Relaxed point defects in OsCa15O16 (Im-3m)

Each is one defect in a periodic cell, named by the atoms that it adds and removes. Nearby atoms may have rearranged, and its site needn't be the most stable one. Unless it was free, the lattice is the bulk crystal's, which may come from another functional.

One O vacancy (Ca30O31Os2, charge +1, atomic moments summing to 1.1 μB), loosely relaxed in r2SCAN:
63
Lattice="0 0 -9.4978 0 9.4978 0 9.4978 0 0" pbc="T T T"
O 0.035 0.001 -7.327
Ca 7.139 0.001 -7.178
Ca 2.358 0.002 -7.098
O 4.716 0.001 -7.127
Ca 0.008 2.365 -7.135
O 2.379 2.372 -7.129
Ca 4.754 2.407 -7.093
O 7.138 2.371 -7.129
O 4.753 4.75 -7.055
O 0.005 4.75 -7.14
Ca 2.417 4.75 -7.085
Ca 7.091 4.75 -7.095
Ca 0.008 7.135 -7.135
O 2.378 7.129 -7.129
Ca 4.754 7.093 -7.094
O 7.138 7.129 -7.129
O 2.349 0.001 -4.751
O 0.005 2.36 -4.751
Ca 2.417 2.416 -4.751
O 4.752 2.446 -4.751
Ca 7.09 2.406 -4.75
Os 4.753 4.75 -4.751
Ca 9.492 4.75 -4.75
O 2.439 4.75 -4.751
O 7.057 4.75 -4.75
O 0.005 7.14 -4.751
Ca 2.417 7.085 -4.751
O 4.753 7.054 -4.75
Ca 7.09 7.094 -4.75
Ca 4.762 0.001 -4.75
O 7.137 0.001 -4.75
Ca 9.487 0.001 -4.75
Ca 2.358 0.001 -2.402
O 4.714 0.001 -2.373
Ca 0.008 2.366 -2.366
O 2.378 2.371 -2.372
Ca 4.754 2.406 -2.407
O 7.138 2.371 -2.371
O 0.005 4.75 -2.36
Ca 7.09 4.75 -2.407
Ca 2.417 4.75 -2.416
O 4.753 4.75 -2.447
Ca 0.008 7.134 -2.367
O 2.378 7.128 -2.372
Ca 4.754 7.093 -2.407
O 7.138 7.128 -2.371
Ca 7.139 0.001 -2.322
O 0.033 0 -2.177
Os 0.201 0 -0.003
Ca 4.78 0.002 -0.001
O 6.966 0.001 -0.001
O 0.035 2.174 -0.002
Ca 7.14 2.322 -0.001
Ca 2.358 2.403 -0.001
O 4.716 2.374 -0.001
O 7.137 4.749 -0.001
O 2.349 4.75 -0.002
Ca 4.762 4.75 -0.002
Ca 9.487 4.752 -0.001
Ca 2.358 7.099 -0.002
O 4.715 7.127 -0.001
Ca 7.139 7.177 -0.001
O 0.033 7.324 -0.002

One Ca vacancy (Ca29O32Os2, charge -2), loosely relaxed in r2SCAN:
63
Lattice="0 0 -9.4978 0 9.4978 0 9.4978 0 0" pbc="T T T"
O 0 4.753 -7.269
O 0.001 0.004 -7.212
Ca 2.329 0.001 -7.146
O 4.75 0.004 -7.133
Ca 7.17 0.003 -7.144
O 2.374 2.375 -7.128
Ca 4.748 2.428 -7.078
O 7.122 2.376 -7.127
Ca 9.497 2.411 -7.093
O 4.749 4.753 -7.071
O 2.374 7.126 -7.127
Ca 4.747 7.079 -7.078
O 7.121 7.127 -7.126
Ca 9.496 7.095 -7.095
Ca 2.346 4.75 -7.043
Ca 7.152 4.752 -7.04
O 2.395 0.006 -4.753
Ca 4.747 0.006 -4.751
O 7.099 0.004 -4.752
Ca 9.496 0.004 -4.753
O 0 2.239 -4.753
O 4.749 2.438 -4.753
Ca 2.345 2.468 -4.753
Ca 7.151 2.466 -4.75
O 2.55 4.754 -4.755
Os 4.749 4.755 -4.755
O 6.948 4.754 -4.752
Ca 2.347 7.044 -4.751
Ca 7.154 7.042 -4.75
O 4.749 7.07 -4.753
O 0.001 7.267 -4.753
Ca 7.152 4.749 -2.467
Ca 2.347 4.752 -2.467
Ca 2.328 0.003 -2.36
O 4.747 0.003 -2.369
Ca 7.168 0.001 -2.359
O 2.372 2.377 -2.377
Ca 4.746 2.427 -2.427
O 7.12 2.375 -2.375
Ca 9.494 2.411 -2.411
O 4.748 4.753 -2.438
O 2.374 7.127 -2.375
Ca 4.748 7.078 -2.428
O 7.122 7.125 -2.374
Ca 9.497 7.098 -2.412
O 9.497 0.004 -2.293
O 0 4.754 -2.237
Os 0 0.004 -0.004
O 2.314 0.005 -0.004
Ca 4.748 0.001 -0.002
O 7.183 0.003 -0.003
O 0 2.294 -0.003
Ca 2.329 2.36 -0.004
O 4.75 2.368 -0.003
Ca 7.169 2.358 -0.002
Ca 4.746 4.749 -0.006
O 2.393 4.754 -0.006
O 7.1 4.752 -0.004
Ca 9.496 4.753 -0.004
Ca 2.33 7.147 -0.001
O 4.75 7.132 -0.003
Ca 7.17 7.146 -0.002
O 0.001 7.211 -0.005

One Ca vacancy (Ca29O32Os2, charge -1, atomic moments summing to 1 μB), loosely relaxed in r2SCAN:
63
Lattice="0 0 -9.4978 0 9.4978 0 9.4978 0 0" pbc="T T T"
O 4.746 2.381 -9.495
O 9.496 4.752 -7.267
Ca 2.323 0.004 -7.153
Ca 7.17 0.003 -7.152
O 9.496 0.002 -7.21
O 4.747 0.004 -7.125
Ca 0.002 2.397 -7.109
O 2.38 2.381 -7.127
Ca 4.75 2.418 -7.086
O 7.121 2.379 -7.126
Ca 2.322 4.749 -7.064
Ca 7.172 4.747 -7.06
Ca 0.003 7.106 -7.107
O 2.38 7.122 -7.121
Ca 4.751 7.095 -7.1
O 7.122 7.121 -7.119
O 4.747 4.758 -7.008
Ca 0.004 0.009 -4.753
O 2.411 0.003 -4.751
Ca 4.753 0.003 -4.754
O 7.094 0.001 -4.751
O 9.496 2.246 -4.753
Ca 2.315 2.441 -4.761
Ca 7.178 2.44 -4.759
O 2.681 4.752 -4.754
Os 4.745 4.752 -4.752
O 4.747 6.983 -4.759
O 9.496 7.269 -4.752
O 4.747 2.521 -4.744
O 6.811 4.752 -4.75
Ca 2.316 7.063 -4.749
Ca 7.179 7.061 -4.746
O 4.747 4.744 -2.496
Ca 2.323 0.008 -2.351
Ca 0.001 2.398 -2.397
O 2.378 2.387 -2.388
Ca 4.75 2.406 -2.402
O 7.121 2.386 -2.387
Ca 2.322 4.761 -2.442
Ca 7.171 4.76 -2.439
Ca 0.001 7.107 -2.395
O 2.38 7.129 -2.382
Ca 4.751 7.082 -2.414
O 7.121 7.128 -2.38
O 4.745 9.495 -2.382
Ca 7.169 0.007 -2.349
O 9.495 0.004 -2.294
O 9.496 4.752 -2.246
O 2.313 0.003 -0.003
Ca 4.748 0.007 -0.005
O 7.181 0.002 -0.002
Os 9.495 0.002 -0.003
O 9.496 2.293 -0.004
Ca 2.323 2.351 -0.007
Ca 7.169 2.35 -0.006
Ca 0.004 4.752 -0.008
O 2.408 4.751 -0.004
Ca 4.753 4.756 -0.004
O 7.097 4.751 -0.001
O 4.746 7.13 -0.005
Ca 2.323 7.151 -0.004
Ca 7.169 7.151 -0.003
O 9.495 7.209 -0.002

One Os vacancy (Ca30O32Os, charge -2), relaxed in r2SCAN:
63
Lattice="0 0 -9.4978 0 9.4978 0 9.4978 0 0" pbc="T T T"
Ca 2.313 0.002 -7.187
Ca 7.185 0 -7.188
Ca 0.001 2.313 -7.19
Ca 0.001 7.186 -7.187
O 4.749 0 -7.092
O 2.382 2.383 -7.119
Ca 4.75 2.391 -7.11
O 7.118 2.381 -7.117
O 0.002 4.749 -7.091
Ca 7.109 4.749 -7.109
Ca 2.392 4.75 -7.111
O 2.382 7.118 -7.12
Ca 4.75 7.108 -7.109
O 7.117 7.116 -7.119
O 0 0.001 -6.984
O 4.75 4.749 -7.046
Ca 0.001 0.002 -4.753
O 2.41 0 -4.75
Ca 4.749 0 -4.752
O 7.089 0 -4.752
O 0.001 2.411 -4.752
Ca 2.392 2.391 -4.752
O 4.75 2.454 -4.752
O 2.454 4.749 -4.753
Os 4.75 4.749 -4.751
Ca 0.001 4.751 -4.752
O 4.751 7.044 -4.75
O 0.001 7.09 -4.75
Ca 2.391 7.108 -4.753
Ca 7.109 7.107 -4.752
Ca 7.109 2.39 -4.749
O 7.047 4.749 -4.75
O 0.004 0.001 -2.521
O 4.75 4.75 -2.456
O 4.753 0.001 -2.411
O 2.382 2.383 -2.384
Ca 4.749 2.391 -2.393
O 7.117 2.381 -2.382
O 0.001 4.75 -2.412
Ca 7.109 4.748 -2.391
Ca 2.391 4.75 -2.393
O 2.381 7.118 -2.385
Ca 4.748 7.108 -2.392
O 7.116 7.116 -2.384
Ca 2.317 0.002 -2.315
Ca 0.001 2.313 -2.316
Ca -0.001 7.187 -2.314
Ca 7.189 9.497 -2.316
O 2.517 0.001 -0.002
Ca 4.75 0 -0.003
O 6.983 0.001 -0.004
Ca 2.315 2.313 -0.003
Ca 7.187 2.315 0
O 4.751 2.409 -0.003
O 0.002 2.517 -0.004
Ca 0.001 4.749 -0.003
O 2.41 4.75 -0.004
Ca 4.749 4.749 -0.002
O 7.089 4.75 -0.001
O 0.002 6.981 -0.002
O 4.751 7.09 -0.002
Ca 2.315 7.185 -0.004
Ca 7.187 7.186 -0.003

One interstitial O atom (Ca30O33Os2, charge -2), loosely relaxed in r2SCAN:
65
Lattice="0 0 -9.4978 0 9.4978 0 9.4978 0 0" pbc="T T T"
Ca 2.439 2.442 -9.489
O 4.758 2.444 -9.491
O 2.444 4.76 -9.493
Ca 2.272 7.15 -9.494
Os 0.248 0.237 -9.015
O 8.497 8.49 -8.616
Ca 9.476 7.109 -7.205
Ca 7.116 9.47 -7.208
Ca 2.382 0.032 -7.129
Ca 0.035 2.376 -7.137
O 2.436 2.433 -7.083
Ca 4.769 2.403 -7.095
O 7.129 2.364 -7.115
Ca 7.089 4.724 -7.094
O 9.494 4.728 -7.091
Ca 2.404 4.767 -7.097
O 2.37 7.126 -7.114
Ca 4.73 7.084 -7.096
O 4.735 9.491 -7.093
O 4.741 4.738 -7.038
O 7.011 7.005 -7.039
O 0.13 0.126 -6.925
Ca 7.109 2.381 -4.754
Ca 2.385 7.108 -4.754
O 9.493 7.102 -4.763
O 7.103 9.489 -4.764
O 2.392 0.008 -4.731
O 0.009 2.391 -4.736
Ca 2.418 2.416 -4.746
O 4.764 2.442 -4.744
Os 4.747 4.742 -4.744
O 7.043 4.725 -4.74
Ca 9.49 4.749 -4.748
O 2.443 4.763 -4.744
O 4.729 7.037 -4.742
Ca 7.084 7.079 -4.749
Ca 4.749 9.487 -4.749
Ca 9.491 9.489 -4.708
O 4.752 4.746 -2.451
Ca 2.321 0.015 -2.365
Ca 0.018 2.321 -2.366
O 2.404 2.398 -2.394
Ca 4.767 2.389 -2.394
O 7.138 2.38 -2.395
O -0.001 4.681 -2.445
Ca 7.108 4.733 -2.399
Ca 2.396 4.761 -2.394
O 2.383 7.135 -2.392
Ca 4.739 7.102 -2.401
O 7.108 7.103 -2.387
O 4.68 9.49 -2.444
O 9.497 9.495 -2.35
Ca 9.493 7.129 -2.328
Ca 7.127 9.49 -2.325
O 6.684 0.127 -0.177
O 0.123 6.682 -0.179
O 2.359 0.179 -0.037
O 0.18 2.346 -0.037
Ca 7.152 2.275 0
Ca 9.488 4.599 -0.017
O 7.095 4.695 -0.002
Ca 4.76 4.76 -0.001
O 4.694 7.095 -0.004
Ca 7.126 7.124 -0.033
Ca 4.612 9.483 -0.014

One interstitial O atom (Ca30O33Os2, charge -1, atomic moments summing to 0.9 μB), relaxed in r2SCAN:
65
Lattice="0 0 -9.4978 0 9.4978 0 9.4978 0 0" pbc="T T T"
Ca 2.428 2.425 -9.475
O 4.706 2.444 -9.49
O 2.447 4.702 -9.491
Ca 4.753 4.751 -9.492
Os 0.229 0.226 -9.266
O 8.494 8.489 -8.831
Ca 9.475 7.139 -7.266
Ca 7.143 9.471 -7.266
Ca 2.382 0.022 -7.107
Ca 0.024 2.378 -7.108
O 2.412 2.41 -7.095
Ca 4.768 2.398 -7.088
O 7.141 2.374 -7.123
Ca 7.094 4.743 -7.081
O 9.496 4.726 -7.088
Ca 2.402 4.766 -7.089
O 7.049 7.045 -7.061
O 2.378 7.139 -7.124
Ca 4.747 7.089 -7.08
O 4.73 9.492 -7.089
O 0.129 0.125 -7.034
O 4.745 4.741 -7.035
Ca 7.107 2.379 -4.754
Ca 2.384 7.104 -4.755
Ca 9.49 9.488 -4.754
O 2.376 0.007 -4.726
O 0.01 2.374 -4.726
Ca 2.417 2.413 -4.739
O 4.76 2.442 -4.743
Os 4.749 4.745 -4.743
O 7.047 4.738 -4.742
O 2.444 4.757 -4.743
Ca 9.491 4.767 -4.748
O 4.742 7.041 -4.742
O 0.002 7.131 -4.739
Ca 7.107 7.103 -4.749
Ca 4.769 9.487 -4.748
O 7.134 9.495 -4.739
Ca 2.346 0.001 -2.372
Ca 0.004 2.343 -2.373
O 2.384 2.381 -2.374
Ca 4.758 2.39 -2.398
O 7.135 2.388 -2.393
O 4.748 4.745 -2.45
Ca 7.099 4.74 -2.416
O 9.492 4.687 -2.426
Ca 2.394 4.755 -2.398
O 2.391 7.132 -2.393
Ca 4.743 7.096 -2.416
O 7.117 7.113 -2.371
O 4.69 9.488 -2.425
Ca 7.118 0.002 -2.269
Ca 0.005 7.115 -2.269
O 0.018 0.014 -2.105
O 6.668 0.229 -0.109
O 0.229 6.663 -0.108
O 2.314 0.089 -0.011
O 0.092 2.311 -0.011
Ca 7.066 2.362 -0.004
Ca 9.496 4.603 -0.006
O 7.098 4.712 -0.004
Ca 2.363 7.061 -0.004
O 4.716 7.096 -0.003
Ca 7.072 7.067 -0.025
Ca 4.608 9.491 -0.004

One interstitial O atom (Ca30O33Os2, charge -3, atomic moments summing to 0.9 μB), loosely relaxed in r2SCAN:
65
Lattice="0 0 -9.4978 0 9.4978 0 9.4978 0 0" pbc="T T T"
Ca 7.194 2.251 -9.489
Ca 2.4 2.397 -9.486
O 4.744 2.442 -9.491
O 2.446 4.741 -9.493
Ca 4.763 4.76 -9.493
Ca 2.254 7.191 -9.49
Os 0.211 0.208 -8.966
O 8.419 8.416 -8.469
Ca 2.364 0.023 -7.156
Ca 7.134 0.001 -7.197
Ca 0.026 2.362 -7.157
Ca 0.004 7.13 -7.199
O 2.439 2.436 -7.083
Ca 4.767 2.394 -7.108
O 7.112 2.392 -7.1
Ca 7.089 4.729 -7.105
O 9.496 4.732 -7.099
Ca 2.397 4.764 -7.11
O 2.396 7.109 -7.101
Ca 4.734 7.085 -7.105
O 4.735 9.493 -7.099
O 4.733 4.73 -7.032
O 6.969 6.964 -7.003
O 0.143 0.141 -6.876
Ca 2.409 2.407 -4.753
Ca 7.112 2.381 -4.757
Ca 9.489 4.746 -4.762
Ca 2.384 7.11 -4.758
Ca 7.084 7.081 -4.761
Ca 4.75 9.486 -4.761
O 2.404 0.006 -4.725
O 0.008 2.4 -4.724
O 4.761 2.441 -4.742
Os 4.742 4.739 -4.741
O 7.039 4.722 -4.735
O 2.443 4.759 -4.743
O 4.725 7.034 -4.735
O 9.493 7.099 -4.75
Ca 0.003 9.496 -4.714
O 7.103 9.49 -4.75
O 9.493 4.686 -2.462
O 4.689 9.49 -2.462
Ca 2.329 0.016 -2.356
Ca 0.02 2.324 -2.355
O 2.405 2.402 -2.396
Ca 4.773 2.381 -2.381
O 7.14 2.386 -2.405
O 4.748 4.745 -2.447
Ca 7.109 4.735 -2.391
Ca 2.385 4.769 -2.382
O 2.39 7.137 -2.405
Ca 4.739 7.107 -2.391
O 7.104 7.1 -2.407
O 0.002 9.496 -2.38
Ca 9.494 7.132 -2.346
Ca 7.134 9.49 -2.346
O 6.711 0.123 -0.232
O 0.125 6.707 -0.23
O 2.434 0.126 -0.067
O 0.13 2.43 -0.064
Ca 9.493 4.645 -0.015
O 7.099 4.697 -0.008
O 4.701 7.095 -0.008
Ca 7.153 7.148 -0.031
Ca 4.649 9.488 -0.011

One interstitial Ca atom (Ca31O32Os2, charge +2), relaxed in r2SCAN:
65
Lattice="0 0 -9.4978 0 9.4978 0 9.4978 0 0" pbc="T T T"
Ca 7.063 2.314 -9.488
Ca 4.73 4.725 -9.493
O 7.077 4.663 -9.49
Ca 9.475 4.677 -9.474
O 9.479 6.866 -9.479
Ca 2.319 7.059 -9.488
O 4.668 7.073 -9.49
Ca 4.681 9.471 -9.474
O 6.869 9.474 -9.479
Ca 8.696 8.692 -8.694
O 2.364 2.361 -7.172
O 7.175 7.171 -7.173
O 7.11 2.341 -7.11
Ca 9.489 2.314 -7.063
Ca 4.726 2.409 -7.082
Ca 2.413 4.722 -7.081
Ca 7.077 4.71 -7.076
O 9.491 4.664 -7.076
O 2.346 7.106 -7.109
Ca 4.714 7.074 -7.076
Ca 2.32 9.485 -7.061
O 4.669 9.488 -7.076
O 4.747 4.743 -7.046
Ca 6.924 0.049 -6.922
Ca 0.052 6.92 -6.922
O 9.481 9.475 -6.868
O 0.001 2.379 -4.753
Ca 2.431 2.429 -4.78
O 4.759 2.446 -4.76
O 2.447 4.757 -4.76
O 2.383 9.497 -4.752
Ca 7.083 2.41 -4.725
Os 4.75 4.747 -4.749
O 7.049 4.744 -4.746
Ca 9.494 4.726 -4.728
O 4.747 7.044 -4.745
Ca 2.413 7.079 -4.725
Ca 7.077 7.073 -4.712
O 9.491 7.074 -4.667
Ca 4.73 9.49 -4.728
O 7.078 9.488 -4.667
Ca 9.475 9.471 -4.68
Ca 2.513 0.04 -2.514
O 2.451 2.449 -2.452
Ca 0.042 2.513 -2.516
O 4.751 0 -2.382
Ca 4.779 2.429 -2.431
O 7.172 2.36 -2.364
Ca 7.083 4.722 -2.412
O 0.002 4.751 -2.381
Ca 2.431 4.777 -2.431
O 4.76 4.758 -2.449
Ca 4.726 7.081 -2.411
O 2.364 7.169 -2.363
O 0.01 0.008 -2.319
O 7.11 7.107 -2.344
Ca 9.489 7.06 -2.317
Ca 7.061 9.485 -2.317
Os 0.62 0.616 -0.618
Ca 6.925 6.92 -0.052
O 2.321 0.007 -0.009
O 0.011 2.318 -0.011
O 4.753 2.379 -0.002
Ca 2.514 2.513 -0.042
O 2.382 4.75 -0.001

One interstitial Ca atom (Ca31O32Os2, charge +1, atomic moments summing to 0.8 μB), loosely relaxed in r2SCAN:
65
Lattice="0 0 -9.4978 0 9.4978 0 9.4978 0 0" pbc="T T T"
Ca 7.11 2.296 -9.486
O 4.77 2.386 -9.493
Ca 4.717 4.714 -9.487
O 7.076 4.659 -9.484
Ca 9.49 4.66 -9.468
O 2.389 4.766 -9.493
Ca 2.299 7.106 -9.487
O 4.663 7.074 -9.484
Ca 4.663 9.487 -9.469
O 2.374 0.114 -9.442
O 0.117 2.371 -9.443
O 9.453 6.836 -9.45
O 6.839 9.45 -9.45
Ca 8.737 8.734 -8.742
O 7.155 7.15 -7.152
Ca 2.314 0.006 -7.079
Ca 0.009 2.31 -7.081
O 7.115 2.336 -7.104
O 2.384 2.381 -7.132
Ca 4.729 2.405 -7.089
Ca 2.409 4.726 -7.09
Ca 7.083 4.701 -7.078
O 9.49 4.67 -7.061
O 2.34 7.111 -7.104
Ca 4.706 7.08 -7.077
O 4.674 9.486 -7.063
O 4.749 4.745 -7.038
Ca 6.927 0.033 -6.939
Ca 0.038 6.925 -6.941
O 9.47 9.466 -6.875
O 2.385 0.001 -4.752
O 0.003 2.382 -4.753
Ca 2.432 2.429 -4.775
O 4.769 2.453 -4.753
O 2.455 4.767 -4.753
Ca 7.095 2.395 -4.723
Ca 0.004 4.722 -4.726
O 7.053 4.736 -4.739
Os 4.755 4.751 -4.744
O 4.74 7.046 -4.739
Ca 2.399 7.093 -4.723
Ca 7.075 7.072 -4.708
O 9.485 7.059 -4.681
Ca 4.726 9.497 -4.726
O 7.064 9.482 -4.681
Ca 9.472 9.469 -4.716
Ca 2.516 0.047 -2.509
Ca 0.05 2.514 -2.509
O 2.47 2.468 -2.459
O 9.434 9.431 -2.483
Ca 4.785 2.425 -2.41
O 7.175 2.359 -2.36
Ca 7.088 4.717 -2.398
O 0.001 4.751 -2.38
Ca 2.428 4.783 -2.409
O 4.763 4.76 -2.446
Ca 4.72 7.085 -2.398
O 2.363 7.172 -2.36
O 4.753 9.496 -2.379
O 7.094 7.09 -2.336
Ca 9.476 7.059 -2.313
Ca 7.062 9.472 -2.314
Os 0.562 0.558 -0.772
Ca 2.47 2.467 -0.027
Ca 6.927 6.923 -0.031

One interstitial Os atom (Ca30O32Os3, charge +2), loosely relaxed in r2SCAN:
65
Lattice="0 0 -9.4978 0 9.4978 0 9.4978 0 0" pbc="T T T"
Ca 2.399 2.421 -9.494
Ca 9.476 4.634 -9.452
O 2.362 4.757 -9.472
Ca 2.292 7.131 -9.458
O 4.707 7.169 -9.486
O 9.479 2.339 -9.429
Os 9.187 8.456 -8.457
O 7.517 7.262 -7.264
O 4.707 9.484 -7.172
Ca 7.04 0.09 -7.079
O 2.361 2.321 -7.129
Ca 4.728 2.407 -7.1
O 7.106 2.403 -7.142
Ca 2.483 4.664 -7.064
Ca 7.113 4.737 -7.114
O 4.797 4.765 -7.054
Ca 4.727 7.101 -7.103
Ca 2.293 9.455 -7.135
Ca 9.482 2.297 -7.043
O 0.022 4.579 -7.038
O 2.46 7.042 -7.044
O 9.391 0 -6.779
Ca 0.244 6.707 -6.709
Ca 4.707 0.005 -4.781
O 7.054 0.004 -4.764
Ca 2.4 2.379 -4.755
Ca 7.049 2.426 -4.765
O 4.725 2.455 -4.763
Os 4.752 4.755 -4.758
O 7.054 4.778 -4.779
O 4.798 7.051 -4.767
O 2.362 9.469 -4.759
O 9.479 2.338 -4.709
O 2.435 4.73 -4.733
Ca 9.488 4.652 -4.654
Ca 2.482 7.062 -4.667
Ca 7.113 7.111 -4.741
O 0.022 7.036 -4.58
Ca 9.476 9.449 -4.637
Ca 7.034 0.017 -2.461
Ca 9.471 2.476 -2.478
O 4.726 4.761 -2.458
O 4.711 0.007 -2.407
O 2.321 2.38 -2.382
Ca 4.719 2.427 -2.43
O 7.126 2.409 -2.411
Ca 2.401 4.752 -2.381
Ca 7.049 4.763 -2.428
Ca 4.728 7.097 -2.41
O 7.106 7.141 -2.407
Ca 2.399 9.492 -2.424
O 9.48 4.707 -2.34
Ca 9.482 7.041 -2.297
O 2.361 7.127 -2.323
O 9.48 9.426 -2.341
Os 9.414 0.424 -0.428
O 2.155 0.159 -0.161
O 7.164 0.222 -0.227
Ca 7.04 7.076 -0.094
Ca 4.718 0.044 -0.046
O 4.711 2.404 -0.009
Ca 7.033 2.458 -0.019
Ca 4.708 4.778 -0.008
O 7.054 4.761 -0.005
O 9.39 6.778 0.001

One interstitial Os atom (Ca30O32Os3, charge +1, atomic moments summing to 0.9 μB), loosely relaxed in r2SCAN:
65
Lattice="0 0 -9.4978 0 9.4978 0 9.4978 0 0" pbc="T T T"
Ca 2.489 2.542 -9.472
O 7.064 4.716 -9.486
Ca 9.443 4.668 -9.494
O 2.363 4.797 -9.477
Ca 4.745 4.759 -9.486
O 4.664 7.102 -9.464
Ca 6.986 7.096 -9.495
O 9.324 6.853 -9.404
Ca 2.323 7.111 -9.44
Os 9.339 8.643 -8.646
Ca 9.479 2.28 -7.169
O 2.354 2.332 -7.138
O 7.107 2.341 -7.138
Ca 4.732 2.376 -7.097
O 9.487 4.603 -7.075
Ca 2.42 4.692 -7.055
Ca 7.066 4.699 -7.091
Ca 4.726 7.054 -7.057
O 7.177 7.101 -7.103
Ca 2.324 9.438 -7.114
O 4.665 9.462 -7.104
Ca 6.987 9.493 -7.099
O 4.741 4.714 -7.03
O 2.385 7.026 -7.028
O 9.326 9.4 -6.855
Ca 0.053 6.794 -6.796
Ca 2.383 2.388 -4.766
O 4.717 2.439 -4.76
Ca 7.055 2.387 -4.763
O 9.474 2.372 -4.805
O 2.362 9.474 -4.798
Ca 4.745 9.484 -4.762
O 2.417 4.72 -4.723
Os 4.728 4.733 -4.736
O 7.028 4.74 -4.741
Ca 9.463 4.687 -4.689
O 4.742 7.028 -4.717
Ca 2.419 7.052 -4.695
Ca 7.066 7.089 -4.702
O 7.064 9.485 -4.719
Ca 9.444 9.491 -4.671
O 9.487 7.072 -4.605
Ca 9.434 2.494 -2.496
Ca 2.49 9.47 -2.544
O 9.477 0.198 -2.438
O 2.335 2.366 -2.368
Ca 4.738 2.417 -2.419
O 7.089 2.4 -2.401
Ca 2.383 4.764 -2.39
O 4.718 4.757 -2.442
Ca 7.054 4.761 -2.39
O 9.475 4.803 -2.375
Ca 4.731 7.095 -2.378
O 4.754 9.496 -2.427
Ca 7.094 0.02 -2.321
O 2.354 7.136 -2.334
O 7.106 7.136 -2.344
Ca 9.479 7.167 -2.282
Os 0.679 0.476 -0.48
O 2.551 0.174 -0.172
O 9.479 2.435 -0.2
Ca 4.73 0.003 -0.005
O 6.887 0 -0.005
Ca 7.095 2.317 -0.022
O 4.754 2.425 0

O in place of one Ca atom (Ca29O33Os2, charge -2), loosely relaxed in r2SCAN:
64
Lattice="0 0 -9.4978 0 9.4978 0 9.4978 0 0" pbc="T T T"
Ca 0.057 4.75 -9.489
Ca 4.757 4.747 -9.456
O 7.122 4.748 -9.496
Ca 4.79 9.496 -9.488
O 0.06 4.749 -7.302
O 0.043 0 -7.222
Ca 2.377 0 -7.135
O 4.794 0 -7.123
Ca 7.209 -0.001 -7.115
Ca 0.051 2.384 -7.096
O 2.415 2.363 -7.135
Ca 4.793 2.437 -7.066
O 7.174 2.376 -7.143
Ca 2.317 4.749 -7.072
O 4.622 4.749 -7.096
Ca 7.306 4.747 -7.145
Ca 0.051 7.114 -7.095
O 2.415 7.135 -7.135
Ca 4.793 7.062 -7.066
O 7.174 7.119 -7.143
O 6.34 4.744 -5.201
O 0.084 2.183 -4.77
Ca 2.36 2.436 -4.753
Ca 7.286 2.606 -4.754
O 2.483 4.751 -4.764
Ca 7.286 6.89 -4.755
Ca 2.362 7.067 -4.753
O 0.087 7.315 -4.77
O 7.138 9.496 -4.75
Ca 0.019 -0.001 -4.747
O 2.458 0.001 -4.749
Ca 4.81 0.002 -4.747
O 4.747 2.477 -4.731
Os 4.556 4.749 -4.653
O 4.748 7.017 -4.73
O 8.115 4.749 -4.407
O 4.753 4.75 -2.539
Ca 2.354 0 -2.363
O 4.782 0 -2.365
Ca 0.027 2.429 -2.437
O 2.408 2.373 -2.37
Ca 4.777 2.393 -2.413
O 7.139 2.375 -2.367
Ca 2.319 4.749 -2.429
Ca 7.241 4.747 -2.379
Ca 0.027 7.068 -2.439
O 2.408 7.124 -2.37
Ca 4.777 7.106 -2.413
O 7.138 7.119 -2.367
Ca 7.207 9.496 -2.385
O 0.032 -0.001 -2.288
O 0.085 4.748 -2.146
Os 0.038 0 -0.006
O 2.358 0.001 -0.003
O 7.22 -0.001 -0.002
O 0.038 2.284 -0.01
Ca 2.362 2.347 -0.004
Ca 7.212 2.333 -0.004
O 4.786 2.372 -0.005
O 2.438 4.75 -0.022
O 4.786 7.122 -0.005
O 0.038 7.213 -0.011
Ca 2.362 7.152 -0.004
Ca 7.212 7.164 -0.005

O in place of one Ca atom (Ca29O33Os2, charge -4), loosely relaxed in r2SCAN:
64
Lattice="0 0 -9.4978 0 9.4978 0 9.4978 0 0" pbc="T T T"
O 7.201 0.004 -9.497
O 0.016 2.243 -9.465
O 7.121 4.743 -9.48
Ca 0.028 4.788 -9.416
O 2.467 4.751 -9.434
O 0.017 0.035 -7.253
O 7.14 2.354 -7.153
O 0.015 4.735 -7.225
O 2.423 7.135 -7.181
O 7.145 7.115 -7.163
O 4.773 9.486 -7.152
Ca 0.025 2.415 -7.084
O 2.392 2.357 -7.147
Ca 4.762 2.419 -7.08
O 4.733 4.73 -7.116
Ca 0.038 7.119 -7.108
Ca 4.775 7.058 -7.095
Ca 2.339 9.491 -7.134
Ca 7.198 9.481 -7.13
Ca 7.199 4.743 -7.046
Ca 2.355 4.755 -6.999
O 0.199 7.514 -4.953
O 6.523 4.602 -4.924
O 7.12 0.04 -4.758
O 2.458 0.054 -4.753
O 0.021 2.272 -4.77
O 4.733 2.393 -4.774
Ca 2.355 2.502 -4.751
Ca 7.208 2.485 -4.76
Os 4.519 4.685 -4.829
Ca 7.275 6.896 -4.761
Ca 2.367 7.045 -4.783
O 4.736 7.021 -4.788
Ca 4.78 9.481 -4.763
Ca 0.024 0.078 -4.714
O 2.299 4.781 -4.718
O 8.6 5.453 -3.987
Ca 7.241 4.74 -2.564
Ca 0.008 6.846 -2.637
Ca 2.383 4.721 -2.456
O 4.744 4.716 -2.487
Ca 4.773 7.051 -2.457
O 2.429 2.32 -2.372
O 7.144 2.346 -2.388
Ca 0.039 2.41 -2.393
Ca 4.774 2.401 -2.445
O 2.42 7.109 -2.396
Ca 2.334 9.463 -2.372
O 4.766 9.486 -2.383
Ca 7.211 9.464 -2.371
O 7.059 7.179 -2.326
O 0.025 9.474 -2.302
O 0.244 4.544 -1.959
Ca 2.335 2.371 -0.016
O 4.773 2.352 -0.015
Ca 7.2 2.362 -0.024
Ca 4.775 4.742 -0.017
Ca 2.337 7.129 -0.042
O 4.766 7.123 -0.018
Ca 7.208 7.138 -0.04
O 0.024 7.195 -0.035
Os 0.02 9.486 -0.014
O 2.345 9.496 -0.007
Ca 4.772 9.484 -0.022
